Relaxed surfaces of CsInSiO4 (Imm2)

Miller indices refer to the conventional cell with roughly a = 5.8 Å, b = 9.6 Å, c = 9.8 Å. A slab's termination, or an adsorbate's site, needn't be the most stable one. Unless it was free, the lattice is the bulk crystal's, which may come from another functional.

A (010) slab (6 Cs, 6 In, 24 O and 6 Si atoms), relaxed in r2SCAN+rVV10 with the first 18 atoms held:
42
Lattice="5.7387 0 0 0 9.4388 0 0 0 30.4639" pbc="T T F"
O 1.315 1.776 12.835
O 4.424 1.776 12.835
O 1.554 6.496 12.909
O 4.184 6.496 12.909
In 0 5.299 13.463
Si 2.869 7.042 13.687
O 2.869 8.651 13.782
Cs 2.869 3.126 15.232
O 0 4.353 15.232
O 2.869 6.438 15.232
Cs 0 9.438 15.232
O 2.869 8.651 16.682
Si 2.869 7.042 16.777
In 0 5.299 17.001
O 1.315 1.776 17.629
O 4.424 1.776 17.629
O 1.554 6.496 17.555
O 4.184 6.496 17.555
O 1.306 2.041 8.227
O 4.433 2.041 8.227
In 2.869 1.142 8.984
Si 0 2.649 9.01
O 0 4.209 9.21
Cs 2.869 4.676 10.354
O 2.869 9.176 10.418
O 0 1.79 10.497
Cs 0 7.704 10.451
O 0 3.934 12.007
Si 0 2.331 12.05
In 2.869 0.579 12.29
In 2.869 0.579 18.174
Si 0 2.331 18.414
O 0 3.934 18.457
O 0 1.79 19.967
Cs 0 7.704 20.013
O 2.869 9.176 20.046
Cs 2.869 4.676 20.11
O 0 4.209 21.253
In 2.869 1.142 21.48
Si 0 2.649 21.454
O 1.306 2.041 22.237
O 4.433 2.041 22.237

A (010) slab (10 Cs, 10 In, 40 O and 10 Si atoms), relaxed in r2SCAN+rVV10 with the first 24 atoms held:
70
Lattice="5.7387 0 0 0 9.4388 0 0 0 39.9025" pbc="T T F"
O 2.869 8.651 16.682
Si 2.869 7.042 16.777
In 0 5.299 17.001
O 1.315 1.776 17.629
O 4.424 1.776 17.629
O 1.554 6.496 17.555
O 4.184 6.496 17.555
In 2.869 0.58 18.182
Si 0 2.322 18.406
O 0 3.932 18.502
O 0 1.718 19.951
Cs 2.869 4.718 19.951
Cs 0 7.845 19.951
O 2.869 9.073 19.951
O 0 3.932 21.401
Si 0 2.322 21.496
In 2.869 0.58 21.72
O 1.315 1.776 22.274
O 4.424 1.776 22.274
O 1.554 6.496 22.348
O 4.184 6.496 22.348
In 0 5.299 22.902
Si 2.869 7.042 23.125
O 2.869 8.651 23.221
O 1.325 2.276 8.224
O 4.413 2.276 8.224
In 2.869 1.269 8.914
Si 0 2.821 9.021
O 0 4.378 9.303
Cs 0 7.271 10.185
O 2.869 9.204 10.243
O 0 1.892 10.446
Cs 2.869 4.531 10.618
Si 0 2.279 12.04
O 0 3.882 12.135
In 2.869 0.472 12.166
O 1.322 1.661 12.758
O 4.417 1.661 12.758
O 1.557 6.482 12.883
O 4.182 6.482 12.883
In 0 5.327 13.518
Si 2.869 7.024 13.67
O 2.869 8.634 13.734
Cs 0 0.004 15.198
Cs 2.869 3.051 15.163
O 2.869 6.441 15.222
O 0 4.333 15.254
O 0 4.333 24.648
Cs 0 0.004 24.705
Cs 2.869 3.051 24.74
O 2.869 6.441 24.68
Si 2.869 7.024 26.232
O 2.869 8.634 26.169
In 0 5.327 26.385
O 1.557 6.482 27.02
O 4.182 6.482 27.02
O 1.322 1.661 27.144
O 4.417 1.661 27.144
In 2.869 0.472 27.736
O 0 3.882 27.768
Si 0 2.279 27.863
Cs 2.869 4.531 29.284
O 0 1.892 29.456
Cs 0 7.271 29.718
O 2.869 9.204 29.66
O 0 4.378 30.6
Si 0 2.821 30.882
In 2.869 1.269 30.989
O 1.325 2.276 31.679
O 4.413 2.276 31.679
